Relaxed structures: Ni(111) on Ta-ended TaN(0001) (tungsten carbide structure)

The metal film is strained to fit the substrate, and the learned potential PET-MAD placed it. DFT then relaxed the substrate's upper half and the film's two nearest planes, with the rest of the film rigid.

The substrate's slab alone (27 N and 27 Ta atoms), relaxed in r2SCAN+rVV10:
54
Lattice="-4.3947 -7.6119 0 8.7895 0 0 0 0 26.1029" pbc="T T F"
N -2.929 -6.766 5.5
N 0.001 -6.766 5.5
N 2.931 -6.766 5.5
N -1.464 -4.228 5.5
N 1.466 -4.228 5.5
N 4.396 -4.228 5.5
N 0.001 -1.691 5.5
N 2.931 -1.691 5.5
N 5.861 -1.691 5.5
Ta -2.93 -5.075 6.539
Ta 0 -5.075 6.539
Ta 2.93 -5.075 6.539
Ta -1.465 -2.537 6.539
Ta 1.465 -2.537 6.539
Ta 4.395 -2.537 6.539
Ta 0 0 6.539
Ta 2.93 0 6.539
Ta 5.86 0 6.539
N -2.93 -6.766 8.089
N 0 -6.766 8.089
N 2.93 -6.766 8.089
N -1.465 -4.229 8.089
N 1.465 -4.229 8.089
N 4.395 -4.229 8.089
N 0 -1.692 8.089
N 2.93 -1.692 8.089
N 5.86 -1.692 8.089
Ta -2.93 -5.075 9.496
Ta 0 -5.075 9.496
Ta 2.93 -5.075 9.496
Ta -1.465 -2.538 9.496
Ta 1.465 -2.538 9.496
Ta 4.395 -2.538 9.496
Ta 0 0 9.496
Ta 2.93 0 9.496
Ta 5.86 0 9.496
N -2.93 -6.766 10.913
N 0 -6.766 10.913
N 2.93 -6.766 10.913
N -1.465 -4.229 10.913
N 1.465 -4.229 10.913
N 4.395 -4.229 10.913
N 0 -1.692 10.913
N 2.93 -1.692 10.913
N 5.86 -1.692 10.913
Ta -0.003 -5.077 12.368
Ta 2.927 -5.077 12.368
Ta 5.857 -5.077 12.368
Ta 1.462 -2.54 12.368
Ta 4.392 -2.54 12.368
Ta 7.321 -2.54 12.368
Ta 2.927 -0.003 12.368
Ta 5.857 -0.003 12.368
Ta 8.787 -0.003 12.368

The strained film alone (52 Ni atoms), relaxed in r2SCAN+rVV10:
52
Lattice="-4.3947 -7.6119 0 8.7895 0 0 0 0 26.1029" pbc="T T F"
Ni -3.69 -7.506 14.735
Ni -1.323 -6.92 14.735
Ni 1.043 -6.335 14.735
Ni 3.409 -5.75 14.735
Ni 5.776 -5.164 14.735
Ni -0.647 -4.578 14.735
Ni 1.719 -3.993 14.735
Ni 4.086 -3.407 14.735
Ni 6.452 -2.822 14.735
Ni 0.029 -2.236 14.735
Ni 2.395 -1.651 14.735
Ni 4.762 -1.065 14.735
Ni 7.128 -0.48 14.735
Ni 3.746 -7.116 16.719
Ni -2.677 -6.53 16.719
Ni -0.31 -5.945 16.719
Ni 2.056 -5.359 16.719
Ni 4.423 -4.774 16.719
Ni -2.001 -4.188 16.719
Ni 0.366 -3.603 16.719
Ni 2.732 -3.017 16.719
Ni 5.099 -2.432 16.719
Ni 7.465 -1.846 16.719
Ni 1.042 -1.261 16.719
Ni 3.408 -0.675 16.719
Ni 5.775 -0.089 16.719
Ni 0.028 -7.311 18.705
Ni 2.394 -6.725 18.705
Ni 4.76 -6.14 18.705
Ni -1.663 -5.554 18.705
Ni 0.704 -4.968 18.705
Ni 3.07 -4.383 18.705
Ni 5.437 -3.797 18.705
Ni -0.987 -3.212 18.705
Ni 1.38 -2.626 18.705
Ni 3.746 -2.041 18.705
Ni 6.113 -1.455 18.705
Ni -0.31 -0.87 18.705
Ni 2.056 -0.284 18.705
Ni -3.691 -7.506 20.706
Ni -1.325 -6.92 20.706
Ni 1.042 -6.335 20.706
Ni 3.408 -5.749 20.706
Ni 5.775 -5.164 20.706
Ni -0.649 -4.578 20.706
Ni 1.718 -3.993 20.706
Ni 4.084 -3.407 20.706
Ni 6.451 -2.822 20.706
Ni 0.028 -2.236 20.706
Ni 2.394 -1.651 20.706
Ni 4.76 -1.065 20.706
Ni 7.127 -0.479 20.706
